Relaxed structures from a DFT study of an ordered monolayer of the carboxylic acid C11H5F17O2 (R-COOH → RCOO* + H*, R = 1H,1H,2H,2H-perfluorodecyl, H* on a surface anion) on bare α-Al2O3(0001)

They can include metastable forms, forms that only their symmetry keeps from distorting, and reference structures, such as a clean host or a free molecule. Many lattices were held, and may come from another functional. Learned potentials proposed many of the starting structures, and made any amorphous part.

A free molecule (11 C, 17 F, 5 H and 2 O atoms), relaxed in rev-vdW-DF2:
35
pbc="F F F"
O -0.234 0.307 -7.485
C 0.507 0.286 -6.342
O 1.725 0.294 -6.341
C -0.377 0.252 -5.12
C 0.453 0.218 -3.84
C -0.427 0.189 -2.61
F -1.304 -0.877 -2.669
F -1.194 1.339 -2.526
C 0.381 0.066 -1.284
F 0.936 -1.189 -1.249
F 1.4 0.982 -1.316
C -0.432 0.298 0.037
F -0.593 1.644 0.213
F -1.662 -0.28 -0.079
C 0.269 -0.291 1.312
F 0.079 -1.643 1.323
F 1.608 -0.031 1.241
C -0.276 0.301 2.66
F 0.263 1.542 2.841
F -1.633 0.416 2.578
C 0.071 -0.586 3.907
F -0.773 -1.66 3.925
F 1.355 -1.035 3.789
C -0.055 0.168 5.274
F -1.198 0.916 5.277
F 1.018 0.996 5.421
C -0.103 -0.769 6.525
F -1.264 -1.454 6.577
F -0.001 -0.013 7.641
F 0.927 -1.646 6.5
H 0.4 0.328 -8.235
H -1.038 1.132 -5.148
H -1.038 -0.625 -5.197
H 1.11 1.096 -3.78
H 1.102 -0.671 -3.822

A free molecule (11 C, 17 F, 5 H and 2 O atoms), relaxed in rev-vdW-DF2:
35
pbc="F F F"
O -0.71 -0.739 -6.531
C -0.025 0.437 -6.409
O -0.038 1.297 -7.268
C 0.735 0.506 -5.106
C -0.168 0.24 -3.894
C 0.621 0.292 -2.602
F 1.597 -0.69 -2.588
F 1.267 1.505 -2.479
C -0.266 0.091 -1.336
F -1.068 1.197 -1.208
F -1.071 -0.998 -1.547
C 0.507 -0.134 0.009
F 0.956 -1.424 0.038
F 1.58 0.707 0.057
C -0.372 0.115 1.286
F -0.5 1.463 1.467
F -1.61 -0.424 1.083
C 0.232 -0.512 2.593
F 1.583 -0.321 2.594
F -0.026 -1.853 2.592
C -0.356 0.109 3.908
F 0.221 1.33 4.109
F -1.703 0.278 3.754
C -0.117 -0.772 5.181
F -0.996 -1.813 5.168
F 1.157 -1.265 5.159
C -0.305 -0.011 6.534
F -0.305 -0.909 7.544
F 0.697 0.867 6.742
F -1.484 0.654 6.543
H -1.163 -0.714 -7.402
H 1.203 1.496 -5.047
H 1.534 -0.254 -5.141
H -0.641 -0.748 -3.971
H -0.968 0.995 -3.83

A slab (24 Al, 22 C, 34 F, 10 H and 40 O atoms), relaxed in rev-vdW-DF2 with the first 15 atoms held:
130
Lattice="1.7966 12.4468 0 -4.4914 1.5559 0 0 0 42" pbc="T T F"
Al -4.49 1.556 1
Al -0.897 4.668 1
Al -1.796 9.335 1
O -1.574 0.59 1.137
O -3.192 2.625 1.137
O -0.621 3.009 1.137
O -2.472 5.258 1.137
O 0.401 5.737 1.137
O -1.519 7.677 1.137
O 1.121 8.369 1.137
O -0.498 10.404 1.137
O -2.417 12.344 1.137
Al -3.592 4.149 2.002
Al 0.001 7.261 2.002
Al -0.897 11.929 2.002
Al -1.794 2.075 2.296
Al -2.693 6.746 2.303
Al 0.897 9.849 2.302
O -0.214 1.623 3.296
O -2.189 3.671 3.308
O -3.872 5.6 3.314
O -1.121 6.288 3.296
O -3.098 8.333 3.304
O -0.29 8.711 3.299
O -2.011 10.954 3.296
O 0.503 11.447 3.295
O -1.173 13.376 3.288
Al -2.68 13.995 4.146
Al -0.894 4.684 4.188
Al -1.803 9.332 4.206
Al -3.58 4.144 4.642
Al -0.002 7.278 4.642
Al -0.909 11.898 4.631
O -1.401 0.496 5.487
O -3.37 2.501 5.49
O -0.617 3.215 5.515
O -2.294 5.152 5.547
O 0.169 5.638 5.52
O -1.531 7.866 5.51
O -3.18 9.82 5.503
O -0.675 10.283 5.504
O -2.427 12.545 5.495
Al -1.741 2.071 6.426
Al -2.744 6.784 6.45
Al 0.887 9.82 6.541
Al 1.728 12.393 6.685
Al -0.934 4.627 6.803
Al -1.79 9.331 6.817
H -3.741 4.84 7.596
O -2.977 1.154 7.66
O -2.018 3.512 7.727
O -3.854 5.811 7.66
O -2.942 8.21 7.651
O -0.272 8.881 7.676
O -2.175 10.879 7.689
O 0.645 11.348 7.672
O -0.314 1.454 7.754
O -1.273 6.185 7.788
Al -0.899 11.915 8.203
Al 0.093 7.321 8.303
Al -3.286 2.706 8.564
H -1.736 5.958 8.668
O -0.955 12.324 10.016
O -0.003 7.154 10.09
O -3.23 2.093 10.278
O -1.704 5.681 10.334
C -1.194 13.35 10.726
C -0.703 6.284 10.775
H -0.956 11.02 12.026
H -0.154 3.898 12.099
C -0.203 6.07 12.187
H 0.886 6.224 12.19
C -1.154 13.186 12.22
H -1.925 1.032 12.523
H -2.54 11.555 12.627
H -3.62 1.474 12.689
C -0.574 4.693 12.738
C -1.459 11.753 12.674
H -1.665 4.568 12.768
H -0.639 6.864 12.819
F 0.168 2.16 14.07
C -0.011 4.524 14.133
F -3.116 6.133 14.089
F -0.79 9.167 14.072
C -0.973 11.539 14.09
F 0.417 11.571 14.101
F -2.771 10.048 14.502
F -1.762 3.024 14.717
C -1.43 10.189 14.728
C -0.405 3.172 14.812
F -1.399 12.557 14.909
F -0.42 5.551 14.954
F -4.111 2.232 16.269
C 0.008 3.031 16.321
F -2.396 8.011 16.31
C -1.179 10.086 16.274
F -3.147 4.842 16.42
F -0.189 7.947 16.509
F 0.08 10.539 16.542
F -1.63 1.389 16.859
C -1.312 8.631 16.863
F -2.071 10.909 16.889
C -0.293 1.631 16.969
F -0.673 3.973 17.03
F -0.751 6.295 18.427
C -1.468 8.594 18.424
F -2.228 13.169 18.44
C 0.106 1.523 18.489
F -3.045 3.31 18.599
F -2.883 6.712 18.812
F -2.584 9.288 18.778
C -1.61 7.152 19.039
F -0.374 9.208 18.969
F 0.254 12.32 19.046
C -0.204 0.126 19.139
F -0.56 2.482 19.19
C -4.284 1.559 20.648
F -1.528 4.719 20.641
C -1.328 7.109 20.584
F -2.468 11.592 20.617
F -2.929 1.668 20.747
F 0.019 7.122 20.778
F -1.863 8.206 21.192
C -1.897 5.84 21.301
C 1.586 11.099 21.325
F -0.361 1.006 21.377
F -3.244 5.881 21.374
F 0.244 11.017 21.452
F -1.4 5.79 22.557
F -2.353 12.611 22.559

A slab (24 Al, 22 C, 34 F, 10 H and 40 O atoms), relaxed in rev-vdW-DF2 with the first 15 atoms held:
130
Lattice="1.7966 12.4468 0 -4.4914 1.5559 0 0 0 42" pbc="T T F"
Al -4.49 1.556 1
Al -0.897 4.668 1
Al -1.796 9.335 1
O -1.574 0.59 1.137
O -3.192 2.625 1.137
O -0.621 3.009 1.137
O -2.472 5.258 1.137
O 0.401 5.737 1.137
O -1.519 7.677 1.137
O 1.121 8.369 1.137
O -0.498 10.404 1.137
O -2.417 12.344 1.137
Al -3.592 4.149 2.002
Al 0.001 7.261 2.002
Al -0.897 11.929 2.002
Al -1.794 2.084 2.293
Al -2.695 6.738 2.309
Al 0.896 9.848 2.297
O -0.226 1.626 3.282
O -2.191 3.668 3.302
O -3.876 5.599 3.299
O -1.114 6.295 3.31
O -3.089 8.335 3.308
O -0.28 8.712 3.303
O -2.013 10.948 3.308
O 0.499 11.444 3.3
O -1.184 13.371 3.284
Al -4.48 1.579 4.134
Al -0.89 4.67 4.213
Al -1.792 9.311 4.192
Al -0.915 11.911 4.608
Al -3.575 4.165 4.656
Al -0.01 7.233 4.658
O -3.403 2.502 5.475
O -0.613 3.217 5.507
O -2.276 5.149 5.517
O 0.231 5.612 5.511
O -3.209 9.832 5.518
O -0.695 10.284 5.524
O -2.444 12.55 5.482
O 0.358 12.937 5.481
O -1.504 7.911 5.555
Al -1.755 2.104 6.43
Al 0.908 9.86 6.414
Al -2.692 6.723 6.54
Al 1.673 12.401 6.678
Al -0.931 4.654 6.841
Al -1.866 9.345 6.798
O -3.067 1.222 7.64
O -0.461 1.406 7.728
O -2.014 3.505 7.685
O -3.865 5.755 7.679
O -1.29 6.203 7.686
O -2.946 8.242 7.691
O -2.196 10.911 7.685
O 0.56 11.294 7.663
O -0.284 8.865 7.812
Al -0.947 12.025 8.177
Al 0.003 7.115 8.347
Al -3.387 2.886 8.46
H -0.02 9.501 8.513
H -3.785 6.051 8.615
O -0.959 12.47 9.989
O -3.256 2.25 10.184
O 0.001 7.316 10.151
O 0.418 5.108 10.31
C -2.925 1.1 10.657
C 0.189 6.209 10.837
C -2.681 1.028 12.144
H -0.763 11.296 12.13
H -1.606 1.263 12.28
C 0.144 6.36 12.347
H 0.159 4.204 12.429
H -3.239 1.832 12.645
H -0.53 7.183 12.624
H -3.33 8.223 12.656
C -1.211 12.1 12.735
H -2.299 11.94 12.752
C -0.247 5.041 13.019
H -1.341 4.932 13.057
C -0.676 11.976 14.146
F 0.713 11.994 14.112
F -0.515 9.607 14.237
F -4.016 4.122 14.385
C 0.305 4.928 14.42
F -2.799 6.536 14.379
F -2.475 10.528 14.677
C -1.127 10.664 14.864
F -1.067 13.043 14.919
F -1.453 3.445 15.018
C -0.095 3.586 15.115
F -0.105 5.978 15.212
C -0.844 10.618 16.407
F -2.044 8.535 16.502
F -3.805 2.646 16.576
C 0.312 3.45 16.624
F 0.419 11.082 16.637
F -2.843 5.261 16.73
F 0.165 8.494 16.688
C -0.961 9.176 17.035
F -1.724 11.459 17.013
F -1.328 1.802 17.154
C 0.01 2.047 17.27
F -0.37 4.396 17.328
F -0.406 6.856 18.607
C -1.108 9.16 18.597
C -4.087 3.499 18.791
F -1.965 13.582 18.76
F -2.744 3.714 18.902
F -2.216 9.866 18.95
F -2.533 7.29 19.003
F -0.007 9.772 19.129
C -1.256 7.722 19.22
F 0.532 12.769 19.367
C 0.077 0.555 19.452
F -0.25 2.915 19.485
F -1.182 5.291 20.81
C -0.967 7.68 20.763
C -3.999 2 20.961
F 0.381 7.692 20.954
F -2.21 12.034 20.962
F -2.642 2.09 21.055
F -1.5 8.779 21.372
C -1.534 6.411 21.481
F -2.88 6.461 21.573
F -0.059 1.464 21.679
C -2.637 13.111 21.656
F 0.511 11.492 21.779
F -1.021 6.351 22.73
F -2.09 13.078 22.892

A slab (24 Al, 22 C, 34 F, 10 H and 40 O atoms), relaxed in rev-vdW-DF2 with the first 15 atoms held:
130
Lattice="1.7966 12.4468 0 -4.4914 1.5559 0 0 0 42" pbc="T T F"
Al -4.49 1.556 1
Al -0.897 4.668 1
Al -1.796 9.335 1
O -1.574 0.59 1.137
O -3.192 2.625 1.137
O -0.621 3.009 1.137
O -2.472 5.258 1.137
O 0.401 5.737 1.137
O -1.519 7.677 1.137
O 1.121 8.369 1.137
O -0.498 10.404 1.137
O -2.417 12.344 1.137
Al -3.592 4.149 2.002
Al 0.001 7.261 2.002
Al -0.897 11.929 2.002
Al -1.788 2.087 2.3
Al -2.697 6.737 2.305
Al 0.897 9.845 2.297
O -0.228 1.604 3.303
O -2.201 3.661 3.301
O -3.888 5.594 3.291
O -1.115 6.299 3.291
O -3.102 8.343 3.284
O -0.281 8.746 3.317
O -1.991 10.952 3.3
O 0.534 11.445 3.333
O -1.174 13.372 3.314
Al -4.463 1.581 4.221
Al -0.903 4.676 4.207
Al -1.829 9.306 4.192
Al -0.877 11.919 4.53
Al -3.588 4.179 4.652
Al 0.001 7.244 4.664
O -3.414 2.518 5.522
O -0.632 3.191 5.501
O -2.274 5.159 5.488
O 0.23 5.61 5.486
O -1.518 7.909 5.477
O -3.159 9.834 5.493
O -0.67 10.418 5.639
O -2.305 12.477 5.6
O 0.385 12.886 5.588
Al -1.803 2.154 6.515
Al -2.701 6.715 6.56
Al 0.886 9.788 6.557
Al -0.877 4.688 6.818
Al -1.795 9.211 6.822
Al -4.417 1.549 6.874
Al -0.821 11.905 7.179
O -2.874 1.112 7.649
O -0.249 8.841 7.644
O -2.021 3.572 7.656
O -3.861 5.766 7.654
O -1.281 6.207 7.677
O -2.967 8.213 7.666
O -2.14 10.824 7.728
O 0.73 11.312 7.667
O -0.333 1.546 7.808
Al -3.46 4.242 8.334
Al -0.01 7.221 8.294
H -0.794 1.362 8.742
H -2.444 10.697 8.754
O -3.554 4.103 10.11
O 0.098 7.367 10.095
O -2.728 10.464 10.117
O -0.931 1.288 10.274
C 0.94 8.156 10.695
C 0.056 1.852 10.794
H -2.694 4.914 12.227
C 0.924 8.097 12.207
C -4.149 3.291 12.27
H -2.122 11.268 12.253
H -3.439 2.447 12.37
H -2.974 8.759 12.479
H -0.101 7.898 12.553
H -0.578 1.45 12.797
C -2.976 10.91 12.848
H 0.212 3.817 12.894
C -3.531 4.568 12.853
H 0.77 10.162 12.882
F -1.944 3.426 14.193
C -3.003 4.323 14.249
F -1.455 9.707 14.212
F -0.846 12.345 14.208
F -1.352 6.04 14.338
C -2.484 10.64 14.252
F -3.444 6.59 14.803
F 1.604 11.345 14.857
C -1.929 11.927 14.946
F -3.967 3.747 15.045
C -2.497 5.617 14.968
F 1.018 8.541 15.04
F -1.57 0.959 16.383
C -2.226 5.45 16.5
F -0.623 10.75 16.549
C -1.517 11.775 16.452
F -1.832 7.831 16.634
F -1.508 4.305 16.687
F -0.114 6.462 16.922
F -3.586 1.637 16.996
F -3.43 5.308 17.122
C -0.885 13.068 17.093
C -1.437 6.642 17.177
F -2.632 11.446 17.164
F -0.565 2.105 18.568
C -0.486 12.9 18.606
C -1.689 6.701 18.727
F 0.054 8.369 18.699
F 0.444 11.906 18.694
F -2.972 7.109 18.914
F -2.586 2.756 19.196
F -1.563 5.434 19.216
C -1.676 1.742 19.268
F -1.588 12.529 19.317
C -0.722 7.652 19.564
F -2.071 9.592 19.852
F 0.047 6.853 20.349
C -1.377 8.655 20.555
C -1.269 1.569 20.774
F 0.196 3.491 20.75
F 0.571 10.073 20.772
F -0.262 0.655 20.861
F -2.202 7.96 21.393
F -2.329 1.113 21.503
C -0.775 2.885 21.468
C -0.378 9.433 21.484
F -1.798 3.751 21.638
F -1.093 10.354 22.175
F 0.219 8.607 22.369
F -0.278 2.563 22.685

A slab (24 Al, 22 C, 34 F, 10 H and 40 O atoms), relaxed in rev-vdW-DF2 with the first 15 atoms held:
130
Lattice="1.7966 12.4468 0 -4.4914 1.5559 0 0 0 42" pbc="T T F"
Al -4.49 1.556 1
Al -0.897 4.668 1
Al -1.796 9.335 1
O -1.574 0.59 1.137
O -3.192 2.625 1.137
O -0.621 3.009 1.137
O -2.472 5.258 1.137
O 0.401 5.737 1.137
O -1.519 7.677 1.137
O 1.121 8.369 1.137
O -0.498 10.404 1.137
O -2.417 12.344 1.137
Al -3.592 4.149 2.002
Al 0.001 7.261 2.002
Al -0.897 11.929 2.002
Al -1.795 2.071 2.314
Al -2.694 6.739 2.291
Al 0.898 9.86 2.293
O -0.209 1.62 3.322
O -2.195 3.666 3.324
O -3.865 5.605 3.321
O -1.116 6.275 3.287
O -3.1 8.326 3.28
O -0.295 8.711 3.269
O -2.017 10.972 3.286
O 0.509 11.456 3.305
O -1.178 13.382 3.311
Al -1.809 9.35 4.141
Al -0.897 4.662 4.206
Al -2.686 13.998 4.215
Al -0.01 7.276 4.593
Al -0.892 11.93 4.647
Al -3.581 4.13 4.666
O -1.537 7.845 5.442
O -3.185 9.791 5.436
O -0.66 10.266 5.442
O -1.401 0.493 5.541
O -0.601 3.244 5.515
O 0.144 5.668 5.524
O -2.407 12.571 5.543
O -3.355 2.492 5.563
O -2.26 5.176 5.552
Al -2.794 6.772 6.307
Al -1.734 2.111 6.494
Al 0.9 9.833 6.459
Al -1.746 9.269 6.69
Al 1.741 12.425 6.84
Al -0.861 4.674 6.896
O -2.228 10.773 7.527
O -3.746 5.779 7.629
O -2.809 8.112 7.6
O -0.26 8.881 7.605
O -0.373 1.534 7.687
O -2.024 3.558 7.693
O 0.615 11.31 7.709
O -1.218 13.441 7.892
O -0.949 6.22 8.171
Al -3.589 4.15 8.25
Al 0.413 7.476 8.321
Al -0.979 11.653 8.296
H -1.828 6.54 8.482
H -2.97 1.541 8.762
O -3.289 9.649 9.892
O -1.503 11.109 10.017
O -3.507 4.223 10.076
O -2.987 2.033 10.238
C -2.434 10.375 10.51
C -3.171 3.161 10.749
C -2.547 10.385 12.02
H 0.741 7.007 12.054
C -2.966 3.345 12.241
H 1.149 9.563 12.259
H -2.76 1.203 12.427
H -1.918 3.673 12.373
H -2.052 8.326 12.534
H -1.616 10.776 12.452
H -3.604 4.161 12.61
C -2.908 9.014 12.602
C -3.219 2.033 12.986
H -4.3 1.834 13.051
F 0.027 8.352 14.145
C -3.312 9.144 14.056
F -0.157 5.618 14.156
F -1.271 2.18 14.342
C -2.65 2.025 14.387
F -0.507 12.136 14.419
F -2.472 6.984 14.527
C -3.567 7.773 14.758
F -2.341 9.808 14.77
F -2.502 12.891 15.023
F -3.138 3.068 15.136
C -1.157 13.125 15.123
F -3.647 5.443 16.328
C 0.68 6.286 16.304
F -0.267 7.232 16.555
F -0.422 10.668 16.634
C -0.748 13.032 16.633
F -1.203 0.811 16.723
F -1.134 4.795 16.688
C 0.199 4.922 16.934
F -2.65 8.232 16.902
F -2.425 11.433 17.205
F -3.198 1.567 17.318
C -1.082 11.65 17.311
C 0.46 4.846 18.482
F 0.309 2.477 18.616
F -2.684 6.338 18.687
F -0.431 9.185 18.841
C -0.697 11.558 18.833
F -1.539 3.629 19.016
F -0.016 5.994 19.045
F 0.65 11.731 18.953
C -0.188 3.607 19.199
F -2.417 9.982 19.4
C -1.073 10.187 19.508
F -1.328 12.562 19.506
C 0.086 3.539 20.742
F -0.124 1.144 20.928
F -3.062 5.042 20.965
C -0.693 10.086 21.028
F -0.924 7.685 21.058
F 0.664 10.076 21.143
F -0.407 4.663 21.338
F -1.899 2.343 21.406
C -0.551 2.305 21.468
C -1.245 8.804 21.742
F -1.175 11.162 21.712
F -2.588 8.863 21.875
F -0.179 2.343 22.768
F -0.695 8.734 22.976

A slab (16 Al, 11 C, 17 F, 5 H and 26 O atoms), relaxed in rev-vdW-DF2 with the first 10 atoms held:
75
Lattice="2.6948 7.7793 0 -4.4914 1.5559 0 0 0 42" pbc="T T F"
Al -4.49 1.556 1
Al -0.897 4.668 1
O -1.574 0.59 1.137
O -3.192 2.625 1.137
O -0.621 3.009 1.137
O -2.472 5.258 1.137
O 0.401 5.737 1.137
O -1.519 7.677 1.137
Al -3.592 4.149 2.002
Al 0.001 7.261 2.002
Al -1.794 2.07 2.3
Al 1.797 5.191 2.3
O -0.213 1.608 3.305
O -2.197 3.655 3.289
O 0.608 4.042 3.277
O -1.115 6.301 3.288
O 1.403 6.794 3.31
O -0.271 8.722 3.333
Al -0.904 4.677 4.154
Al 2.692 7.774 4.227
Al 0.899 2.602 4.614
Al 0.007 7.257 4.653
O -2.266 5.119 5.443
O -0.627 3.174 5.468
O 0.265 5.604 5.45
O -1.508 7.916 5.521
O -1.366 0.503 5.586
O -3.442 2.549 5.569
Al -1.886 2.1 6.352
Al -2.656 6.73 6.455
Al -0.816 4.603 6.716
Al -4.444 1.546 6.94
O -1.27 6.139 7.502
O -1.891 3.448 7.64
O 0.689 4.223 7.6
O -2.845 1.055 7.701
O 1.596 6.683 7.782
O -0.015 1.564 8.232
Al -0.045 7.134 8.194
Al -3.152 4.387 8.373
H -0.896 1.891 8.534
O -2.366 5.15 9.89
O -0.679 6.699 9.913
C -1.815 6.235 10.296
H 1.813 7.43 10.522
H 0.903 5.232 11.345
H -1.118 8.656 11.301
C 2.291 6.936 11.382
C -2.509 6.99 11.402
F -1.381 1.959 11.806
H -2.146 6.546 12.348
F -3.785 3.12 12.419
C 1.817 7.578 12.663
C -0.601 1.338 12.753
F 0.451 7.395 12.831
F -1.32 4.198 13.391
F -2.066 8.526 13.737
F 0.746 3.715 14.014
C -0.883 1.974 14.162
C -0.572 3.509 14.304
F -2.201 1.768 14.449
F -1.285 6.303 15.037
F -0.126 1.326 15.09
F 0.784 5.816 15.658
C -0.855 4.075 15.754
C -0.534 5.602 15.933
F -2.173 3.878 16.04
F -1.11 8.45 16.648
F -0.107 3.379 16.653
C -0.82 6.167 17.369
F 0.856 7.893 17.45
C -0.474 7.684 17.557
F -2.144 6.013 17.653
F -0.093 5.477 18.293
F -0.872 8.056 18.795

A slab (16 Al, 11 C, 17 F, 5 H and 26 O atoms), relaxed in rev-vdW-DF2 with the first 10 atoms held:
75
Lattice="2.6948 7.7793 0 -4.4914 1.5559 0 0 0 42" pbc="T T F"
Al -4.49 1.556 1
Al -0.897 4.668 1
O -1.574 0.59 1.137
O -3.192 2.625 1.137
O -0.621 3.009 1.137
O -2.472 5.258 1.137
O 0.401 5.737 1.137
O -1.519 7.677 1.137
Al -3.592 4.149 2.002
Al 0.001 7.261 2.002
Al -1.797 2.076 2.3
Al -2.693 6.743 2.302
O -0.221 1.621 3.301
O -2.191 3.669 3.291
O 0.616 4.045 3.298
O -1.112 6.291 3.305
O 1.4 6.784 3.296
O -0.281 8.712 3.304
Al -0.002 0 4.181
Al -0.895 4.662 4.189
Al 0.898 2.592 4.624
Al 0 7.267 4.642
O -3.362 2.529 5.494
O -0.614 3.228 5.513
O -2.275 5.146 5.485
O 0.245 5.639 5.513
O -1.542 7.901 5.507
O 1.3 8.25 5.543
Al -2.673 6.698 6.434
Al -1.793 2.098 6.528
Al -4.465 1.6 6.755
Al -0.875 4.697 6.797
O -1.265 6.267 7.618
O -2.982 1.169 7.658
O -0.399 1.541 7.667
O -2.016 3.611 7.705
O 0.653 4.262 7.681
O 1.572 6.706 7.808
Al 0.886 2.597 8.066
Al -0.057 7.354 8.238
H 1.937 6.332 8.678
H -0.917 4.526 9.603
O -0.028 7.157 10.019
F 0.532 2.397 10.191
O -2.248 7.263 10.246
F -1.698 2.438 10.476
H 0.603 4.718 10.482
C -0.464 4.48 10.61
C -1.147 6.779 10.567
C -0.568 3.023 10.948
C -1.057 5.586 11.502
F -4.24 1.924 11.887
H -2.053 5.36 11.885
H -0.384 5.8 12.344
F -1.884 0.699 12.403
C -0.429 2.575 12.44
C -0.602 1.039 12.71
F 0.773 2.992 12.943
F -1.412 3.239 13.119
F -2.015 7.629 13.527
C -0.327 0.574 14.194
F 0.538 6.809 14.303
F -3.482 2.209 14.434
C 1.891 6.877 14.464
F -0.972 1.403 15.066
F -1.84 5.611 15.193
F 0.563 4.555 15.725
C -2.289 7.861 15.897
C -2.621 6.33 16.048
F -0.974 8.046 16.193
F 1.457 6.995 16.809
F -2.613 4.407 17.423
C -2.397 5.742 17.481
F -1.134 5.959 17.904
F 1.24 4.723 18.374

A slab (16 Al, 11 C, 17 F, 5 H and 26 O atoms), relaxed in rev-vdW-DF2 with the first 10 atoms held:
75
Lattice="2.6948 7.7793 0 -4.4914 1.5559 0 0 0 42" pbc="T T F"
Al -4.49 1.556 1
Al -0.897 4.668 1
O -1.574 0.59 1.137
O -3.192 2.625 1.137
O -0.621 3.009 1.137
O -2.472 5.258 1.137
O 0.401 5.737 1.137
O -1.519 7.677 1.137
Al -3.592 4.149 2.002
Al 0.001 7.261 2.002
Al -1.796 2.074 2.3
Al -2.694 6.742 2.301
O -0.213 1.62 3.299
O -2.187 3.668 3.308
O 0.616 4.041 3.295
O -1.12 6.289 3.304
O 1.397 6.78 3.299
O -0.286 8.715 3.298
Al -0.887 4.673 4.2
Al 2.692 7.774 4.18
Al -3.584 4.15 4.611
Al -0.011 7.252 4.643
O -1.411 0.501 5.494
O -3.382 2.519 5.524
O -0.604 3.211 5.513
O -2.305 5.147 5.528
O 0.213 5.619 5.497
O -1.521 7.901 5.517
Al -1.783 2.084 6.448
Al 1.793 5.201 6.54
Al -0.906 4.695 6.806
Al 2.627 7.757 6.765
O 1.524 6.678 7.649
O -2.998 1.093 7.728
O -0.418 1.503 7.683
O -2.037 3.527 7.656
O 0.601 4.265 7.708
O -1.3 6.207 7.686
Al 0.881 2.6 7.831
Al 0.001 7.147 8.312
H -2.986 1.598 8.639
O -2.884 1.919 10.129
O 0.187 7.475 10.076
C -2.405 0.872 10.634
H -0.095 2.296 11.219
C -1.637 0.934 11.932
H -1.541 3.101 11.883
C -0.857 2.252 12.015
H 1.717 7.836 11.997
F -2.911 5.394 12.573
H -2.361 0.864 12.763
F -0.338 4.757 13.186
C -0.149 2.399 13.341
F -3.682 2.961 13.485
C 0.567 3.782 13.5
F -1.427 6.942 14.295
F -1.035 2.251 14.384
F 1.157 6.459 14.568
C 1.156 4.086 14.921
C -2.556 7.006 15.056
F -2.487 4.624 15.245
F 0.13 4.109 15.819
F -0.08 8.396 16.033
F -0.075 0.359 16.123
C -2.165 7.358 16.545
C -1.247 8.626 16.697
F -1.518 6.285 17.084
F 1.183 6.024 17.252
F -1.608 2.462 17.535
F -3.409 3.626 17.996
C -0.896 9.013 18.175
C -2.704 2.521 18.317
F -0.229 7.978 18.756
F 2.452 7.69 18.881
F -2.311 2.621 19.609
